Relaxed surfaces of Nd2SeTeB2C2 (Aea2)

Miller indices refer to the conventional cell with roughly a = 5.5 Å, b = 5.5 Å, c = 18.5 Å. A slab's termination, or an adsorbate's site, needn't be the most stable one. Unless it was free, the lattice is the bulk crystal's, which may come from another functional.

A (001) slab (8 B, 8 C, 8 Nd, 4 Se and 4 Te atoms), relaxed in r2SCAN+rVV10 with the first 8 atoms held:
32
Lattice="5.45 0 0 0 5.4506 0 0 0 31.467" pbc="T T F"
Nd 2.725 0 13.373
Nd 0 2.725 13.373
Se 0 0 14.474
Se 2.725 2.725 14.474
Te 2.725 0 16.993
Te 0 2.725 16.993
Nd 0 0 18.503
Nd 2.725 2.725 18.503
Te 0 0 7.719
Te 2.725 2.725 7.719
Nd 2.725 0 9.274
Nd 0 2.725 9.274
B 0.759 0.759 11.281
C 4.571 0.878 11.275
C 1.846 1.847 11.275
B 3.484 1.966 11.281
B 1.966 3.485 11.281
C 3.604 3.604 11.275
C 0.879 4.572 11.275
B 4.691 4.691 11.281
B 3.484 0.759 20.527
C 1.846 0.879 20.524
C 4.571 1.847 20.524
B 0.759 1.966 20.527
B 4.691 3.484 20.527
C 0.879 3.604 20.524
C 3.604 4.572 20.524
B 1.966 4.692 20.527
Nd 0 0 22.6
Nd 2.725 2.725 22.6
Se 2.725 0 23.778
Se 0 2.725 23.778

A (011) slab (8 B, 8 C, 8 Nd, 4 Se and 4 Te atoms), relaxed in r2SCAN+rVV10 with the first 16 atoms held:
32
Lattice="5.4506 0 0 0 9.6272 0 0 0 24.8128" pbc="T T F"
Nd 2.725 8.396 10.374
B 4.691 0.99 10.51
C 0.878 1.032 10.621
Se 0 7.34 10.685
Te 2.725 4.924 11.398
C 3.603 1.307 11.55
B 1.965 1.332 11.666
Nd 0 3.476 11.826
Nd 0 9.168 12.987
B 3.485 1.762 13.124
C 1.847 1.804 13.235
Se 2.725 8.112 13.299
Te 0 5.695 14.012
C 4.573 2.078 14.164
B 0.76 2.103 14.28
Nd 2.725 4.247 14.439
Se 2.889 6.728 7.787
Nd 0.168 7.654 7.894
C 1.922 0.303 8.231
B 3.332 0.275 8.255
Te 0.028 4.079 8.481
C 4.596 0.483 8.958
B 0.734 0.614 9.071
Nd 2.738 2.747 9.098
Nd 2.737 0.198 15.647
B 4.71 2.456 15.711
C 0.851 2.645 15.824
Se 5.443 8.895 15.971
B 2.121 2.735 16.537
C 3.527 2.743 16.579
Nd 5.284 4.901 16.992
Te 2.592 6.321 17.191

A (211) slab (20 B, 20 C, 20 Nd, 10 Se and 10 Te atoms), relaxed in r2SCAN+rVV10 with the first 28 atoms held:
80
Lattice="9.6272 0 0 3.0853 11.7899 0 0 0 27.4757" pbc="T T F"
B 9.838 4.076 11.846
Nd 2.774 5.573 11.922
B 9.067 1.201 11.985
Se 5.372 11.192 12.066
Te 6.246 4.665 12.396
C 9.366 2.63 12.466
Nd 9.237 10.181 12.593
C 11.68 11.655 12.815
C 10.635 7.701 12.896
Nd 3.545 9.151 13.13
C 9.863 4.936 13.244
Se 3.058 2.98 13.274
Te 7.018 8.242 13.604
B 10.179 6.361 13.728
Nd 6.923 1.968 13.801
B 9.408 3.486 13.867
Nd 1.231 0.938 14.338
B 11.381 11.23 14.262
B 10.609 8.356 14.402
Se 3.829 6.557 14.482
Te 4.704 0.03 14.812
C 10.909 9.785 14.883
Nd 7.694 5.546 15.01
C 10.137 7.02 15.231
C 9.092 3.066 15.312
Nd 2.002 4.516 15.547
C 8.321 0.301 15.661
Se 4.601 10.134 15.691
Se 0.349 0.572 7.587
Nd 9.838 7.48 7.675
C 10.983 5.416 8.042
Te 7.073 5.753 8.116
C 11.925 8.84 8.19
B 10.505 4.104 8.359
Nd 3.665 6.475 8.395
Nd 10.668 11.034 8.862
B 9.616 1.526 9.332
C 9.981 3.113 9.338
Te 7.898 9.429 9.336
Nd 4.336 10.164 9.511
B 10.666 5.659 9.589
B 11.5 8.5 9.585
Se 4.069 3.955 9.656
Nd 7.438 3.272 9.991
C 10.858 7.116 10.183
C 10.103 4.314 10.376
C 9.164 0.638 10.513
Nd 2.247 2.03 10.783
Se 4.758 7.59 10.822
Te 5.572 0.971 10.852
C 11.43 9.539 10.894
Nd 8.339 6.738 11.184
B 11.774 10.995 11.354
B 10.911 8.091 11.469
B 8.652 1.742 16.102
B 10.991 10.62 16.221
Nd 8.424 9.124 16.442
Te 5.467 3.571 16.472
B 9.757 6.617 16.63
B 9.161 3.718 16.73
Nd 2.88 7.984 16.771
Se 2.189 1.817 16.968
C 9.495 5.127 17.17
C 8.623 2.523 17.579
Te 6.131 7.348 17.69
C 10.734 10.117 17.66
Nd 6.695 0.817 17.794
C 10.028 7.425 17.956
B 10.344 5.94 18.179
B 10.576 8.732 18.348
Nd 4.681 11.11 18.286
B 9.104 1.561 18.557
Se 2.642 5.452 18.55
Nd 7.45 4.683 18.684
B 11.562 10.718 18.872
C 8.98 0.277 19.083
Nd 3.774 2.794 19.053
Te 7.44 11.339 19.443
Se 2.457 8.981 19.791
Te 6.283 2.828 20.706

A (013) slab (12 B, 12 C, 12 Nd, 6 Se and 6 Te atoms), relaxed in r2SCAN+rVV10 with the first 18 atoms held:
48
Lattice="5.4506 0 0 0 12.3324 0 0 0 28.1314" pbc="T T F"
Te 0 11.671 11.841
Se 0 3.032 12.21
B 3.485 7.732 12.703
C 1.847 7.817 12.786
Nd 2.725 10.541 12.841
Nd 0 5.662 13.521
C 4.573 8.459 13.511
B 0.76 8.532 13.606
Te 2.725 1.145 13.881
Se 2.725 4.838 14.251
B 4.691 9.539 14.743
C 0.878 9.624 14.826
Nd 0 0.015 14.881
Nd 2.725 7.469 15.561
B 1.965 10.338 15.646
C 3.603 10.266 15.551
Te 0 2.952 15.921
Se 0 6.645 16.291
Te 5.418 7.774 7.572
Nd 2.692 6.84 8.687
C 1.855 4.331 9.002
B 3.272 4.271 9.025
Nd 0.216 2.239 9.477
C 4.539 4.782 9.547
B 0.674 5.007 9.615
Te 2.691 9.818 9.726
Se 2.933 1.311 9.816
B 4.636 5.927 10.722
Nd 5.416 8.698 10.703
C 0.784 6.071 10.824
C 3.54 6.651 11.477
Nd 2.753 3.797 11.566
B 1.917 6.746 11.582
Nd 2.696 1.914 16.843
B 3.52 11.327 16.751
C 1.898 11.429 16.859
C 4.647 12 17.513
Nd 0.025 9.3 17.604
B 0.794 12.13 17.623
Se 2.759 8.453 18.369
Te 2.535 4.74 18.597
B 4.747 0.693 18.739
C 0.879 0.939 18.8
Nd 5.231 3.413 19.017
C 3.564 1.328 19.396
B 2.152 1.362 19.371
Nd 2.762 11.071 19.607
Se 0.037 10.266 20.394

A (102) slab (12 B, 12 C, 12 Nd, 6 Se and 6 Te atoms), relaxed in r2SCAN+rVV10 with the first 16 atoms held:
48
Lattice="5.45 0 0 2.725 10.7222 0 0 0 28.3897" pbc="T T F"
Te 2.725 0.76 12.454
C 6.328 4.723 12.648
B 4.69 4.791 12.551
Nd 2.725 6.979 12.96
Nd 5.45 2.06 13.221
C 3.603 4.23 13.483
Se 5.45 7.926 13.52
B 1.965 4.178 13.589
Te 2.725 10.097 14.801
B 3.485 3.405 14.898
C 1.847 3.338 14.995
Nd 5.45 5.593 15.307
Nd 2.725 0.674 15.568
C 4.572 2.845 15.83
B 0.76 2.793 15.936
Se 2.725 6.541 15.867
Te 2.738 3.88 7.484
C 6.298 7.506 8.322
B 4.882 7.576 8.324
Nd 5.461 4.986 8.445
Nd 2.465 9.657 8.381
Se 5.198 10.622 8.49
C 3.617 7.161 8.933
B 2.034 6.952 9.043
Te 5.441 2.218 9.979
B 3.53 6.218 10.282
C 1.934 6.099 10.408
Nd 2.73 3.469 10.744
Nd 5.361 8.531 10.728
C 4.628 5.63 11.147
Se 2.639 9.453 11.223
B 6.251 5.57 11.274
B 4.658 2.02 17.205
C 0.829 1.941 17.33
Te 5.524 8.602 17.287
Nd 2.722 4.204 17.715
Nd 2.807 9.858 17.864
C 3.53 1.51 18.08
B 1.936 1.402 18.215
Se 5.454 5.138 18.279
B 3.437 0.735 19.475
C 1.854 0.498 19.586
Nd 5.44 2.783 19.973
B 0.586 0.172 20.232
C 4.623 0.234 20.24
Te 2.968 7.489 20.253
Nd 5.727 8.882 20.378
Se 2.717 3.655 20.643

A (213) slab (20 B, 20 C, 20 Nd, 10 Se and 10 Te atoms), relaxed in r2SCAN+rVV10 with the first 30 atoms held:
80
Lattice="11.0631 0 0 -5.3702 10.9398 0 0 0 26.7087" pbc="T T F"
C 6.375 3.085 11.336
Nd 0.654 9.825 11.367
Nd 6.092 8.421 11.744
B 5.579 4.319 11.791
B 6.844 1.624 11.922
Te 0.065 6.821 11.944
Se -1.367 3.402 12.15
B 3.191 8.733 12.293
B 4.456 6.039 12.424
Nd 4.01 1.969 12.5
Nd 9.449 0.566 12.878
C 3.645 7.265 12.872
Te -1.949 9.905 13.078
C 4.794 4.631 13.2
C 6.569 0.948 13.275
Se 7.682 6.487 13.283
Nd 1.996 5.053 13.633
C 2.347 9.253 13.602
Nd 7.435 3.65 14.011
B 1.551 10.487 14.058
Te 1.408 2.049 14.211
B 2.816 7.793 14.189
Se 5.668 9.571 14.416
B 4.533 3.962 14.559
B 5.798 1.267 14.69
Nd -0.018 8.138 14.766
C 4.988 2.494 15.139
Nd 5.421 6.734 15.144
Te -0.606 5.134 15.344
C 0.766 10.8 15.466
Se -1.57 4.938 8.018
Nd 7.213 0.527 8.098
B 7.492 4.585 8.296
Te 1.034 8.47 8.292
C 6.517 5.774 8.583
Nd -4.493 10.204 8.571
C 7.476 3.077 8.711
B 6.615 7.313 8.734
C 4.134 10.685 8.942
Te 4.165 0.676 9.15
Nd 5.003 3.728 9.201
C 5.235 7.939 9.198
Nd -1.044 2.352 9.549
Se -2.759 8.168 9.514
B 4.348 9.178 9.584
B 5.474 6.355 9.682
B 7.222 2.499 10.091
Nd 2.763 6.874 10.208
B 3.26 10.831 10.259
Te 2.061 3.811 10.412
C 7.675 1.05 10.66
Nd 8.192 5.423 10.705
C 3.524 9.412 10.973
Se 0.858 0.447 11.089
C 5.22 5.71 11.056
C 2.506 7.083 15.477
Se 9.039 1.684 15.566
C 3.691 4.483 15.834
Nd 3.167 0.141 15.988
B 2.781 5.677 16.224
B 4.185 3.024 16.4
Nd 3.466 9.767 16.481
B 0.427 10.055 16.733
Te -2.592 8.184 16.831
B 1.832 7.379 16.915
Nd 1.362 3.341 17.041
Se 6.944 4.755 16.956
C 1.028 8.635 17.346
Nd 6.851 1.885 17.405
C 1.976 5.869 17.568
C 3.931 2.341 17.745
Se 5.016 7.798 17.909
C -0.274 10.731 18.036
Nd -0.382 6.379 18.12
B 4.432 1.057 18.162
Nd 4.341 5.15 18.336
Te 0.33 0.573 18.363
B 0.864 9.748 18.447
Te -1.088 2.949 19.026
Se 2.478 10.619 19.229
